Relaxed point defects in AgInSi2O6 (C2/c)

Each is one defect in a periodic cell, named by the atoms that it adds and removes. Nearby atoms may have rearranged, and its site needn't be the most stable one. Unless it was free, the lattice is the bulk crystal's, which may come from another functional.

One O vacancy (Ag8In8O47Si16, charge +2), loosely relaxed in r2SCAN:
79
Lattice="-9.9896 0 -0.0101 -1.5693 9.2808 5.1516 1.5693 9.2808 -5.1516" pbc="T T T"
O -7.576 10.052 -4.215
Ag -4 7.545 -3.932
In -8.757 8.181 -3.874
Si -1.799 10.001 -3.812
O -5.563 11.8 -3.6
O -0.335 6.852 -3.534
O -0.243 9.869 -3.319
Si -6.595 10.722 -3.114
O -2.744 9.411 -2.59
O -0.681 13.785 -2.607
O -5.854 9.478 -2.331
O -3.24 3.932 -1.852
O -7.641 11.472 -1.887
O -8.226 8.532 -1.79
O -3.137 13.216 -1.848
O -3.071 7.007 -1.663
Si -1.677 3.826 -1.387
In -4.593 5.601 -1.374
Ag -4.253 11.127 -1.357
Si -7.352 13.059 -1.352
Si -1.578 13.144 -1.366
Si -7.546 3.993 -1.259
Si -6.664 8.501 -1.265
In 0.401 10.185 -1.326
In -4.47 14.914 -1.259
Ag 0.288 15.756 -1.325
Ag 0.194 6.505 -1.216
Si -2.578 8.458 -1.244
O -6.067 7.052 -1.08
O -1.21 2.357 -0.968
O -0.989 11.691 -1.024
O -6.11 16.283 -0.97
O -5.989 4.009 -0.768
O -0.996 8.559 -0.781
O -5.832 13.188 -0.833
O -8.363 13.573 -0.17
O -8.38 4.963 -0.147
O -1.505 4.808 -0.047
O -3.42 9.089 0.029
O -1.478 14.048 0.01
O -3.516 18.359 -0.019
O -6.551 9.318 0.143
O -3.992 5.303 0.703
O -9.031 9.965 0.714
O -3.979 14.582 0.76
O -8.833 16.044 0.783
O -3.837 11.516 0.946
O -3.873 2.197 0.965
Si -2.44 5.423 1.166
Ag -5.208 7.422 1.242
Si -8.281 14.589 1.185
Si -2.417 14.668 1.229
Ag -0.896 2.787 1.339
In -5.358 3.645 1.258
In -0.555 8.41 1.288
Si -7.471 10.069 1.255
Ag -0.423 12.066 1.347
In -5.369 12.896 1.254
Si -8.19 5.456 1.398
Si -3.345 10.065 1.381
O -1.904 6.88 1.554
O -8.642 7.048 1.636
O -6.963 11.541 1.579
O -6.73 14.566 1.7
O -6.644 5.355 1.843
O -1.787 10.026 1.895
O -9.166 4.632 2.418
O -9.203 14.006 2.417
O -7.348 9.152 2.618
O -4.269 9.43 2.578
O -2.288 13.712 2.571
Si -8.341 7.947 3.083
O -9.818 8.599 3.316
O -4.517 7.013 3.544
O -9.746 11.827 3.719
Si -4.09 8.505 3.941
Ag -6.244 11.086 3.871
In -11.134 10.322 3.986
O -2.533 8.653 4.436

One Si vacancy (Ag8In8O48Si15, charge -4), loosely relaxed in r2SCAN:
79
Lattice="-9.9896 0 -0.0101 -1.5693 9.2808 5.1516 1.5693 9.2808 -5.1516" pbc="T T T"
O -7.654 9.988 -4.399
In -8.721 8.325 -3.886
Ag -4.301 7.67 -3.784
Si -1.769 10.067 -3.774
O -0.31 6.921 -3.548
O -0.222 9.994 -3.265
Ag -5.701 10.742 -3.283
O -2.63 9.261 -2.64
O -0.777 4.585 -2.458
O -0.77 13.808 -2.453
O -5.435 8.896 -2.294
O -3.25 3.928 -1.806
O -8.134 8.603 -1.805
O -3.249 13.283 -1.731
O -8.01 11.646 -1.517
O -2.992 6.956 -1.429
Si -1.688 3.797 -1.331
In -4.6 5.623 -1.282
Ag -9.52 6.6 -1.277
Si -6.564 8.397 -1.306
In -9.559 10.263 -1.286
Si -1.703 13.138 -1.267
Ag -9.439 15.76 -1.343
Si -7.546 3.915 -1.247
Si -2.527 8.469 -1.208
Si -7.494 13.125 -1.225
In -4.634 14.988 -1.208
O -1.172 2.314 -1.119
O -6.26 6.853 -0.923
O -1.13 11.68 -0.927
O -6.178 16.339 -0.877
O -5.983 3.982 -0.755
O -0.951 8.6 -0.73
O -5.95 13.264 -0.724
O -8.524 4.801 -0.283
O -6.265 0.357 -0.182
O -3.397 9.195 -0.029
O -8.443 13.739 -0.023
O -1.56 4.581 0.128
O -6.475 9.316 0.064
O -1.541 14.031 0.121
O -8.965 9.921 0.748
O -4.018 5.241 0.783
O -4.013 14.633 0.823
O -8.787 16.134 0.958
O -8.827 6.748 1.105
O -3.686 11.574 1.101
O -3.93 2.26 1.154
Ag -10.182 2.757 1.23
Si -7.396 9.98 1.218
Si -2.468 5.35 1.27
Ag -5.287 7.449 1.278
In -10.297 8.18 1.305
Si -3.237 10.069 1.349
Ag -0.406 12.036 1.318
In -5.315 12.84 1.256
Si -8.271 14.67 1.319
Si -2.459 14.743 1.298
O -7.615 3.469 1.412
In -5.504 3.681 1.41
Si -8.202 5.206 1.362
O -1.941 6.831 1.541
O -6.874 11.452 1.586
O -1.685 9.885 1.845
O -6.719 14.533 1.809
O -6.651 5.615 1.879
O -7.248 8.976 2.492
O -4.194 9.365 2.505
O -9.21 14.016 2.47
O -9.286 4.839 2.639
O -9.714 8.607 3.326
O -9.653 11.742 3.517
O -4.626 7.044 3.647
Si -8.138 8.571 3.836
Si -4.059 8.509 3.915
In -11.069 10.235 3.913
Ag -6.375 11.132 3.955
O -2.497 8.484 4.333
O -4.918 9.266 5.09

One Si vacancy (Ag8In8O48Si15, charge -3, atomic moments summing to 0.9 μB), loosely relaxed in r2SCAN:
79
Lattice="-9.9896 0 -0.0101 -1.5693 9.2808 5.1516 1.5693 9.2808 -5.1516" pbc="T T T"
O -7.661 10.027 -4.376
In -8.74 8.311 -3.876
Ag -4.201 7.649 -3.795
Si -1.773 10.077 -3.775
O -0.324 6.933 -3.523
O -0.225 9.995 -3.265
Ag -5.889 10.63 -3.295
O -2.658 9.323 -2.623
O -0.751 4.584 -2.472
O -0.752 13.823 -2.475
O -5.57 8.841 -2.396
O -3.228 3.945 -1.805
O -8.192 8.563 -1.795
O -3.221 13.311 -1.74
O -3.018 6.996 -1.483
O -7.985 11.614 -1.541
Si -1.668 3.829 -1.33
Si -7.499 3.875 -1.268
In -4.594 5.638 -1.314
Ag -9.541 6.519 -1.252
Si -6.627 8.363 -1.3
In -9.574 10.262 -1.273
Si -1.678 13.168 -1.268
Ag -9.441 15.768 -1.337
Si -2.536 8.495 -1.208
Si -7.477 13.098 -1.227
In -4.633 14.981 -1.207
O -1.127 2.361 -1.058
O -6.268 6.843 -0.89
O -1.109 11.709 -0.933
O -6.198 16.324 -0.902
O -5.943 3.975 -0.774
O -0.966 8.609 -0.728
O -5.944 13.258 -0.711
O -8.473 4.64 -0.202
O -6.29 0.331 -0.142
O -3.42 9.19 -0.019
O -6.496 9.317 0.039
O -8.441 13.725 -0.043
O -1.538 4.659 0.106
O -1.518 14.069 0.113
O -3.99 5.308 0.767
O -8.972 9.925 0.753
O -4.008 14.637 0.822
O -8.816 16.123 0.946
O -8.861 6.722 1.039
O -3.915 2.269 1.12
O -3.682 11.583 1.096
Si -7.399 9.98 1.217
Ag -10.352 2.77 1.286
Si -2.441 5.399 1.267
Ag -5.295 7.473 1.291
In -10.289 8.202 1.299
Si -3.244 10.078 1.349
Ag -0.428 12.047 1.325
In -5.311 12.841 1.268
Si -8.281 14.663 1.303
Si -2.453 14.755 1.291
In -5.383 3.749 1.371
Si -8.205 5.219 1.36
O -7.404 3.358 1.58
O -1.929 6.875 1.572
O -6.869 11.448 1.581
O -1.69 9.903 1.841
O -6.729 14.546 1.794
O -6.669 5.613 1.861
O -7.26 8.977 2.497
O -4.19 9.388 2.522
O -9.21 14.015 2.479
O -9.261 4.767 2.596
O -9.725 8.611 3.331
O -9.592 11.694 3.508
O -4.628 7.055 3.642
Si -8.148 8.568 3.847
Si -4.061 8.519 3.924
In -11.069 10.25 3.898
Ag -6.375 11.101 3.945
O -2.499 8.526 4.361
O -4.932 9.259 5.101

One In vacancy (Ag8In7O48Si16, charge -3), loosely relaxed in r2SCAN:
79
Lattice="-9.9896 0 -0.0101 -1.5693 9.2808 5.1516 1.5693 9.2808 -5.1516" pbc="T T T"
O -4.871 9.399 -5.017
O -7.449 9.912 -4.389
Ag -3.817 7.382 -3.871
In 1.176 8.206 -3.865
Si -5.905 10.004 -3.887
Si -1.73 10.004 -3.852
O -0.434 6.915 -3.676
O -5.419 11.49 -3.517
O -0.187 9.911 -3.351
O -2.764 9.399 -2.721
O -0.74 4.564 -2.487
O -5.783 9.129 -2.487
O -0.782 13.892 -2.52
O -3.209 3.959 -1.823
O -8.257 8.567 -1.805
O -3.21 13.196 -1.8
O -3.177 7.059 -1.639
O -8.092 11.685 -1.625
Si -7.558 3.864 -1.258
Si -1.65 3.87 -1.315
In -4.644 5.595 -1.298
Si -6.719 8.453 -1.303
Si -2.596 8.521 -1.3
Ag -4.67 11.114 -1.268
Si -1.645 13.148 -1.332
Si -7.554 13.15 -1.274
In -4.56 14.878 -1.292
In 0.361 10.197 -1.21
O -1.133 11.665 -1.099
O -1.113 2.404 -0.964
O -6.17 6.99 -0.961
O -1.051 8.65 -0.972
O -6.03 16.339 -0.95
O -5.994 3.914 -0.79
O -5.996 13.24 -0.767
O -8.423 4.609 -0.071
Ag -0.046 6.978 -0.101
O -3.496 9.247 -0.126
O -8.466 13.846 -0.103
O -1.574 4.75 0.084
O -6.562 9.359 0.076
O -1.528 13.967 0.097
O -4.125 5.099 0.695
O -8.997 10.112 0.766
O -4.004 14.546 0.757
O -3.784 2.209 0.928
O -3.891 11.531 0.969
O -8.771 16.196 1.091
Si -2.613 5.407 1.209
Ag -0.394 2.741 1.288
In -5.387 3.486 1.281
O -8.347 6.967 1.252
O -2.431 6.969 1.307
Ag -5.381 7.385 1.28
Si -7.484 10.074 1.26
Si -3.291 10.075 1.303
Ag -0.391 12.013 1.286
In -5.388 12.92 1.282
Si -8.329 14.692 1.299
Si -2.445 14.693 1.263
Si -8.161 5.405 1.353
O -6.886 11.531 1.592
O -1.778 10.115 1.798
O -6.771 14.546 1.805
O -6.649 5.101 1.868
O -9.199 4.749 2.479
O -4.212 9.359 2.489
O -9.245 13.965 2.465
Ag -10.723 6.988 2.642
O -7.279 9.247 2.69
O -4.603 6.99 3.526
O -9.724 8.649 3.537
O -9.64 11.662 3.662
In -11.137 10.197 3.773
Ag -6.102 11.114 3.829
Si -8.179 8.522 3.864
Si -4.055 8.454 3.867
O -2.516 8.569 4.369
O -4.993 9.129 5.051

One In vacancy (Ag8In7O48Si16, charge -2, atomic moments summing to 0.9 μB), loosely relaxed in r2SCAN:
79
Lattice="-9.9896 0 -0.0101 -1.5693 9.2808 5.1516 1.5693 9.2808 -5.1516" pbc="T T T"
O -4.893 9.378 -5.032
O -7.46 9.899 -4.373
Ag -3.819 7.356 -3.87
In 1.178 8.171 -3.865
Si -5.907 9.983 -3.885
Si -1.728 9.983 -3.856
O -0.438 6.907 -3.648
O -5.418 11.464 -3.513
O -0.175 9.897 -3.367
O -2.743 9.38 -2.709
O -0.735 4.519 -2.504
O -5.784 9.097 -2.493
O -0.755 13.908 -2.517
O -3.216 3.957 -1.825
O -8.267 8.532 -1.774
O -3.192 13.193 -1.81
O -3.191 7.042 -1.635
O -8.041 11.654 -1.625
Si -7.572 3.884 -1.258
Si -1.657 3.853 -1.328
In -4.661 5.576 -1.296
Si -6.707 8.443 -1.297
Si -2.6 8.493 -1.296
In 0.384 10.266 -1.276
Ag -4.664 11.108 -1.264
Si -7.547 13.133 -1.26
Si -1.632 13.166 -1.332
In -4.544 14.857 -1.293
O -1.117 11.681 -1.085
O -1.164 2.374 -0.963
O -1.034 8.628 -0.993
O -6.016 16.321 -0.955
O -6.18 6.978 -0.93
O -6.011 3.911 -0.78
O -5.988 13.237 -0.764
O -8.449 4.627 -0.074
O -3.464 9.236 -0.11
O -8.47 13.802 -0.087
O -3.421 18.378 -0.096
O -1.551 4.71 0.079
Ag -9.75 7.514 0.112
O -6.553 9.358 0.073
O -1.52 13.989 0.09
O -4.115 5.069 0.692
O -9.001 10.064 0.728
O -4.001 14.547 0.758
O -3.786 2.184 0.923
O -3.87 11.533 0.975
O -8.765 16.188 1.061
Si -2.597 5.339 1.182
O -2.444 6.923 1.209
Si -7.484 10.076 1.249
Ag -0.394 2.76 1.288
In -5.387 3.459 1.281
Ag -5.386 7.366 1.281
Si -3.291 10.077 1.314
Ag -0.393 11.997 1.286
In -5.387 12.918 1.281
Si -8.332 14.683 1.294
Si -2.442 14.683 1.268
Si -8.177 5.338 1.379
O -8.332 6.922 1.352
O -6.901 11.532 1.588
O -1.773 10.061 1.836
O -6.773 14.547 1.805
O -6.658 5.069 1.869
Ag -1.021 7.52 2.445
O -9.22 4.707 2.482
O -4.222 9.359 2.489
O -9.254 13.987 2.472
O -7.31 9.234 2.673
O -4.594 6.978 3.492
O -9.741 8.628 3.556
O -9.657 11.68 3.646
In -11.158 10.266 3.841
Ag -6.11 11.107 3.826
Si -4.068 8.443 3.86
Si -8.176 8.492 3.859
O -2.508 8.532 4.337

One interstitial O atom (Ag8In8O49Si16, charge -2), loosely relaxed in r2SCAN:
81
Lattice="-9.9896 0 -0.0101 -1.5693 9.2808 5.1516 1.5693 9.2808 -5.1516" pbc="T T T"
O -7.437 9.894 -4.436
In -8.798 8.197 -3.917
Si -5.89 10.082 -3.943
Ag -3.947 7.404 -3.819
Si -1.755 10.037 -3.838
O -5.473 11.61 -3.771
O -0.489 6.89 -3.599
O -0.194 9.933 -3.377
O -6.441 7.218 -2.974
O -2.665 9.336 -2.66
O -7.704 4.899 -2.559
O -0.823 13.725 -2.578
O -5.689 9.406 -2.458
O -8.261 8.543 -1.871
O -3.259 3.914 -1.826
O -3.282 13.186 -1.833
O -3.042 6.988 -1.565
Si -6.615 8.25 -1.583
O -8.104 11.705 -1.626
Ag 0.29 15.714 -1.564
Si -1.702 3.823 -1.363
Si -1.722 13.059 -1.352
Si -7.567 3.903 -1.26
In -4.656 5.629 -1.335
Ag 0.4 6.469 -1.332
Si -2.531 8.468 -1.26
In -9.553 10.219 -1.337
In -4.622 14.908 -1.294
Ag -4.763 11.121 -1.243
Si -7.57 13.158 -1.188
O -1.172 2.36 -1
O -1.17 11.592 -1.041
O -6.192 16.285 -0.986
O -6.005 3.941 -0.787
O -0.97 8.566 -0.781
O -5.968 13.207 -0.811
O -6.011 7.039 -0.629
O -3.428 9.179 -0.079
O -6.604 9.33 -0.123
O -6.524 0.115 0.012
O -8.493 4.507 -0.027
O -1.548 4.703 0.03
O -1.622 13.938 0.037
O -8.368 13.725 0.095
O -9.428 15.815 0.479
O -4.051 5.226 0.709
O -9.023 9.924 0.735
O -4.068 14.571 0.74
O -3.877 2.221 0.987
O -8.884 6.869 0.986
O -3.824 11.552 0.987
Si -7.421 9.934 1.126
Ag -10.076 12.174 1.143
Si -2.512 5.349 1.191
Si -2.505 14.676 1.217
Ag -10.34 2.762 1.261
In -5.429 3.621 1.266
In -0.416 8.276 1.272
Si -3.308 10.074 1.301
In -5.451 12.884 1.267
Si -8.351 5.407 1.355
Ag -5.362 7.472 1.383
Si -8.342 14.982 1.411
O -2.005 6.845 1.488
O -6.878 11.384 1.561
O -6.798 5.286 1.834
O -1.755 9.95 1.79
O -6.749 14.484 1.8
O -4.24 9.406 2.495
O -9.28 4.783 2.565
O -7.312 9.057 2.552
O -2.354 13.789 2.611
O -9.791 8.643 3.296
O -9.674 11.729 3.485
O -4.621 7.033 3.572
Si -8.243 8.483 3.781
In -1.172 10.289 3.834
Ag -6.259 11.109 3.843
Si -4.108 8.521 3.892
O -2.571 8.67 4.37
O -5.063 9.177 5.06

One interstitial O atom (Ag8In8O49Si16, charge -1, atomic moments summing to 0.9 μB), relaxed in r2SCAN:
81
Lattice="-9.9896 0 -0.0101 -1.5693 9.2808 5.1516 1.5693 9.2808 -5.1516" pbc="T T T"
O -7.456 9.899 -4.441
Si -5.905 10.088 -3.954
In 1.138 8.252 -3.89
Ag -3.908 7.408 -3.84
Si -1.769 10.057 -3.844
O -5.469 11.608 -3.756
O -0.444 6.871 -3.599
O -0.209 9.951 -3.375
O -6.5 7.101 -2.821
O -2.68 9.346 -2.67
O -7.726 4.823 -2.613
O -5.716 9.373 -2.483
O -0.806 13.744 -2.547
O -8.267 8.579 -1.863
O -3.252 3.892 -1.831
O -3.284 13.205 -1.832
O -3.018 6.979 -1.602
O -8.124 11.729 -1.629
Si -6.638 8.303 -1.538
Ag 0.212 15.743 -1.468
Si -1.696 3.802 -1.359
In -4.604 5.606 -1.351
Si -7.566 3.884 -1.266
Ag 0.393 6.463 -1.331
Si -2.531 8.466 -1.277
In -9.576 10.251 -1.328
Ag -4.74 11.114 -1.277
Si -1.727 13.067 -1.344
In -4.637 14.897 -1.279
Si -7.581 13.18 -1.203
O -1.167 2.338 -1.005
O -1.198 11.597 -1.025
O -6.194 16.277 -0.962
O -6.004 3.978 -0.791
O -0.972 8.573 -0.798
O -5.985 13.206 -0.807
O -5.913 7.098 -0.648
O -3.438 9.145 -0.083
O -6.604 9.324 -0.088
O -6.547 0.109 0.008
O -8.489 4.505 -0.038
O -1.553 4.683 0.036
O -1.593 13.971 0.032
O -8.411 13.775 0.059
O -9.227 15.979 0.495
O -4.04 5.259 0.721
O -9.032 9.933 0.738
O -4.054 14.561 0.747
O -8.856 6.883 0.947
O -3.811 11.541 0.945
O -3.879 2.244 0.986
Ag -10.31 2.767 1.248
Si -2.493 5.343 1.206
In -0.406 8.27 1.249
Si -7.439 9.942 1.15
Ag -10.131 12.136 1.166
Si -2.495 14.664 1.227
In -5.431 3.636 1.264
Si -8.347 5.418 1.338
Si -3.307 10.063 1.282
In -5.432 12.854 1.258
Ag -5.372 7.414 1.364
Si -8.322 14.917 1.416
O -1.957 6.824 1.536
O -6.894 11.392 1.571
O -6.788 5.313 1.822
O -1.756 9.935 1.78
O -6.734 14.468 1.782
O -4.25 9.414 2.477
O -9.276 4.816 2.558
O -7.328 9.045 2.558
O -2.347 13.777 2.616
O -9.813 8.593 3.292
O -4.668 7.054 3.531
O -9.643 11.691 3.517
Si -8.261 8.465 3.787
In -1.17 10.271 3.819
Si -4.13 8.533 3.871
Ag -6.298 11.11 3.855
O -2.581 8.621 4.353
O -5.058 9.193 5.054

One interstitial Ag atom (Ag9In8O48Si16, charge +1), loosely relaxed in r2SCAN:
81
Lattice="-9.9896 0 -0.0101 -1.5693 9.2808 5.1516 1.5693 9.2808 -5.1516" pbc="T T T"
O -7.457 9.96 -4.387
In -8.79 8.281 -3.876
Si -5.91 10.107 -3.875
Ag -3.845 7.453 -3.822
Si -1.776 10.097 -3.759
O -0.323 6.831 -3.669
O -5.434 11.583 -3.481
O -0.21 9.911 -3.318
O -7.681 4.776 -2.615
O -2.695 9.384 -2.593
O -0.764 4.526 -2.48
O -5.767 9.143 -2.538
O -0.769 13.694 -2.52
O -3.251 3.96 -1.802
O -8.241 8.537 -1.818
O -3.264 13.269 -1.796
O -3.061 7.005 -1.577
O -7.992 11.522 -1.534
Ag -8.324 15.746 -1.414
Si -7.53 3.861 -1.252
Si -1.698 3.863 -1.3
In -4.614 5.632 -1.278
Ag 0.377 6.477 -1.273
Si -6.677 8.476 -1.334
In 0.383 10.202 -1.273
Ag -4.607 11.105 -1.278
Si -1.723 13 -1.342
In -4.612 14.961 -1.278
Si -2.546 8.476 -1.219
Si -7.504 13 -1.213
Ag -0.882 15.741 -1.13
O -6.161 7.007 -0.977
O -1.235 11.519 -1.036
O -6.083 16.466 -0.956
O -1.195 2.39 -0.945
O -5.975 3.958 -0.75
O -5.965 13.272 -0.757
O -0.983 8.537 -0.735
O -8.463 4.52 -0.069
O -3.459 9.139 -0.014
O -6.531 9.384 0.041
O -8.46 13.683 -0.028
O -6.5 0.262 0.075
O -1.545 4.775 0.066
O -1.559 13.842 0.105
O -4.036 5.311 0.792
O -9.015 9.916 0.764
O -4.017 14.6 0.754
O -3.794 11.579 0.93
O -8.843 16.121 0.916
O -3.824 2.31 1.104
O -8.9 6.835 1.105
Si -7.449 10.098 1.207
Ag -0.496 2.742 1.345
In -5.423 3.644 1.311
Si -8.328 5.36 1.334
Si -2.476 5.379 1.272
Ag -5.367 7.451 1.267
In -0.434 8.281 1.324
Si -3.316 10.104 1.322
Ag -10.305 12.021 1.254
In -5.372 12.924 1.288
Si -2.468 14.637 1.263
Si -8.323 14.655 1.327
O -6.969 11.592 1.495
O -1.958 6.847 1.675
O -6.779 5.323 1.844
O -1.768 9.961 1.834
O -6.761 14.593 1.803
O -9.237 4.573 2.497
O -4.294 9.536 2.524
O -7.244 9.275 2.631
O -9.733 8.743 3.336
O -9.602 11.67 3.543
O -4.703 7.177 3.56
Si -8.166 8.678 3.836
Si -4.197 8.672 3.915
In -1.188 10.344 3.88
Ag -6.176 11.221 3.874
O -2.629 8.743 4.413
O -5.12 9.273 5.119

One interstitial Si atom (Ag8In8O48Si17, charge +4), loosely relaxed in r2SCAN:
81
Lattice="-9.9896 0 -0.0101 -1.5693 9.2808 5.1516 1.5693 9.2808 -5.1516" pbc="T T T"
O -7.412 9.968 -4.445
Si -5.859 10.11 -3.958
Ag -3.625 7.482 -3.949
In 1.154 8.468 -3.875
Si -1.728 10.166 -3.747
O -5.391 11.593 -3.607
O -2.136 11.768 -3.636
O -0.185 9.973 -3.311
Si -6.426 6.086 -2.915
O -7.655 4.915 -2.706
O -2.695 9.376 -2.695
O -0.777 13.764 -2.563
O -5.735 9.25 -2.544
O -0.737 4.486 -2.379
Si -1.837 12.589 -2.116
O -8.244 8.656 -1.869
O -3.313 13.251 -1.906
O -3.214 3.739 -1.835
O -2.926 7.043 -1.665
O -8.078 11.773 -1.551
O -6.248 6.951 -1.529
Si -6.698 8.562 -1.422
Ag -0.059 15.875 -1.408
Si -1.67 3.696 -1.282
Si -7.583 3.879 -1.28
In -4.217 5.52 -1.266
Si -2.51 8.546 -1.264
In -9.555 10.329 -1.266
Ag -4.694 11.205 -1.273
Si -7.667 13.299 -1.253
In -4.634 14.954 -1.259
Ag 0.079 6.518 -1.234
O -1.309 11.471 -1.138
O -1.115 2.27 -0.883
O -6 4.072 -0.882
O -0.952 8.633 -0.794
O -6.197 16.293 -0.836
O -6.126 13.41 -0.687
O -8.763 14.014 -0.233
O -3.467 0.293 -0.113
O -8.456 4.545 -0.079
O -3.483 9.142 -0.089
O -6.517 0.192 -0.009
O -1.618 4.691 0.023
O -6.488 9.119 0.083
O -1.201 13.665 0.399
O -8.951 9.88 0.74
O -3.884 14.497 0.744
O -4.053 5.344 0.786
O -8.84 6.946 0.839
Si -9.899 14.678 0.764
O -3.758 11.559 0.925
O -8.867 16.114 1.078
In -5.604 3.799 1.208
Si -2.454 5.396 1.224
Si -7.4 9.915 1.248
Ag -10.351 11.748 1.188
In -5.401 12.824 1.225
Ag -10.202 2.812 1.282
Si -8.361 5.498 1.289
Ag -5.25 7.407 1.308
In -10.372 8.274 1.26
Si -3.317 10.06 1.281
Si -2.388 14.409 1.286
O -1.296 15.722 1.363
O -1.959 6.882 1.5
O -6.856 11.386 1.535
O -6.8 5.465 1.8
O -1.769 9.89 1.8
O -6.599 14.672 1.93
O -9.295 4.859 2.472
O -4.267 9.433 2.475
O -7.311 9.026 2.625
O -9.832 8.535 3.35
O -9.62 11.714 3.442
O -4.743 7.174 3.767
Si -8.263 8.453 3.837
In -11.12 10.253 3.805
Si -4.189 8.662 3.92
Ag -6.465 11.159 3.909
O -2.607 8.611 4.413

One interstitial Si atom (Ag8In8O48Si17, charge +3, atomic moments summing to 0.7 μB), loosely relaxed in r2SCAN:
81
Lattice="-9.9896 0 -0.0101 -1.5693 9.2808 5.1516 1.5693 9.2808 -5.1516" pbc="T T T"
O -7.433 9.867 -4.406
Ag -3.703 7.43 -3.882
Si -5.88 10.042 -3.926
In 1.036 8.398 -3.833
Si -1.757 10.165 -3.669
O -5.359 11.511 -3.564
O -0.48 7.005 -3.478
O -2.161 11.757 -3.514
O -0.201 10.045 -3.274
Si -6.631 5.859 -2.896
O -0.672 13.732 -2.673
O -2.712 9.37 -2.62
O -5.731 9.174 -2.52
O -7.714 4.763 -2.423
Si -1.758 12.648 -2.085
O -3.184 3.781 -1.887
O -8.264 8.626 -1.864
O -3.204 13.357 -1.862
O -7.906 11.601 -1.671
O -6.328 6.862 -1.592
O -3.01 7.018 -1.607
Si -1.617 3.737 -1.405
Si -6.721 8.472 -1.434
In -4.325 5.482 -1.296
Ag -4.635 11.124 -1.283
Si -7.51 13.116 -1.315
Ag 0.244 6.469 -1.237
Si -2.514 8.495 -1.215
In -9.528 10.34 -1.241
In -4.587 14.999 -1.23
Si -7.534 3.765 -1.136
O -1.088 2.303 -1.004
O -1.142 11.675 -1.001
O -0.959 8.668 -0.77
O -5.983 13.302 -0.761
O -6.215 16.26 -0.844
O -5.937 3.953 -0.739
O -8.603 13.68 -0.213
O -3.566 0.377 -0.057
O -1.526 4.682 -0.067
Si -9.704 14.84 -0.087
O -6.533 0.123 0.025
O -3.48 9.102 -0.027
O -8.404 4.378 0.095
O -6.506 8.998 0.088
O -1.149 14.194 0.38
O -4.002 5.289 0.748
O -3.895 14.525 0.731
O -8.929 9.916 0.752
O -8.833 6.875 0.85
O -3.703 11.566 0.852
Si -2.394 5.358 1.112
O -9.038 15.912 1.059
Ag -10.228 2.779 1.222
In -10.313 8.294 1.238
Si -7.369 9.878 1.236
In -5.337 12.837 1.203
In -5.583 3.765 1.323
Si -8.32 5.452 1.346
O -1.931 6.874 1.301
Ag -5.127 7.396 1.269
Si -3.288 10.089 1.295
Ag -0.465 12.016 1.309
Si -2.401 14.754 1.329
O -6.748 11.325 1.467
O -6.749 5.484 1.839
O -1.747 9.892 1.815
O -6.737 14.561 1.917
O -9.235 4.804 2.523
O -4.296 9.561 2.495
O -7.308 9.015 2.637
O -2.262 13.777 2.639
O -9.824 8.531 3.329
Ag -2.114 6.937 3.458
O -9.516 11.582 3.566
O -4.764 7.305 3.729
Si -8.269 8.431 3.842
In -11.096 10.243 3.834
Ag -6.495 11.17 3.86
Si -4.279 8.817 3.95
O -2.717 8.822 4.478

One interstitial In atom (Ag8In9O48Si16, charge +3), relaxed in r2SCAN:
81
Lattice="-9.9896 0 -0.0101 -1.5693 9.2808 5.1516 1.5693 9.2808 -5.1516" pbc="T T T"
O -7.46 10.022 -4.37
Si -5.883 10.045 -3.904
Ag -3.871 7.469 -3.837
In 1.148 8.328 -3.842
Si -1.769 10.077 -3.826
O -0.463 7.008 -3.546
O -5.386 11.514 -3.523
O -0.205 10.019 -3.322
O -7.749 4.924 -2.715
O -5.74 9.09 -2.566
O -2.678 9.404 -2.628
O -0.794 13.798 -2.48
O -3.285 3.948 -1.839
O -8.242 8.619 -1.826
O -3.282 13.203 -1.788
O -3.054 7.006 -1.563
O -8.151 11.736 -1.5
Si -7.634 3.968 -1.356
Si -6.676 8.387 -1.406
Si -1.751 3.843 -1.313
In -4.63 5.612 -1.318
Ag 0.374 6.538 -1.299
Si -2.552 8.492 -1.259
In 0.371 10.256 -1.272
Ag -4.673 11.103 -1.275
Si -7.554 13.206 -1.295
Si -1.736 13.17 -1.307
In -4.663 14.927 -1.327
Ag 0.323 15.813 -1.306
O -1.13 2.377 -1.217
O -6.262 6.872 -1.132
O -6.087 3.864 -0.867
O -6.241 16.241 -0.912
O -6.003 13.226 -0.778
O -1.003 8.639 -0.732
O -1.161 11.746 -0.714
O -8.528 4.505 -0.101
O -3.502 9.204 -0.094
O -8.471 13.986 -0.127
O -3.467 18.461 -0.058
O -6.568 0.164 -0.012
O -6.429 9.192 0.021
O -1.579 4.664 0.09
O -1.633 14.009 0.167
O -4.064 5.264 0.745
O -8.903 9.842 0.754
O -4.118 14.639 0.762
O -8.795 6.896 0.924
O -8.778 16.35 0.948
O -3.834 2.28 0.991
O -3.636 11.568 1.109
Ag -8.856 12.096 1.133
In -5.438 3.602 1.246
Si -7.318 9.812 1.23
Si -2.595 14.862 1.244
Ag -0.412 2.787 1.28
Si -8.319 5.412 1.272
Si -2.511 5.389 1.255
Ag -5.332 7.306 1.253
In -10.368 8.199 1.267
Si -3.36 9.965 1.337
In -5.392 12.913 1.252
Si -8.297 14.877 1.293
In -1.498 12.124 1.472
O -1.995 6.876 1.553
O -6.721 11.292 1.559
O -6.764 5.291 1.764
O -1.755 9.974 1.792
O -6.78 14.558 1.785
O -9.256 4.765 2.459
O -4.263 9.292 2.498
O -7.255 8.974 2.63
O -2.394 13.831 2.588
O -9.973 11.889 3.211
O -9.801 8.617 3.295
O -4.594 6.949 3.663
Si -8.256 8.44 3.831
Si -4.129 8.452 3.934
In -11.154 10.188 3.926
Ag -6.205 11.086 3.889
O -2.561 8.6 4.398
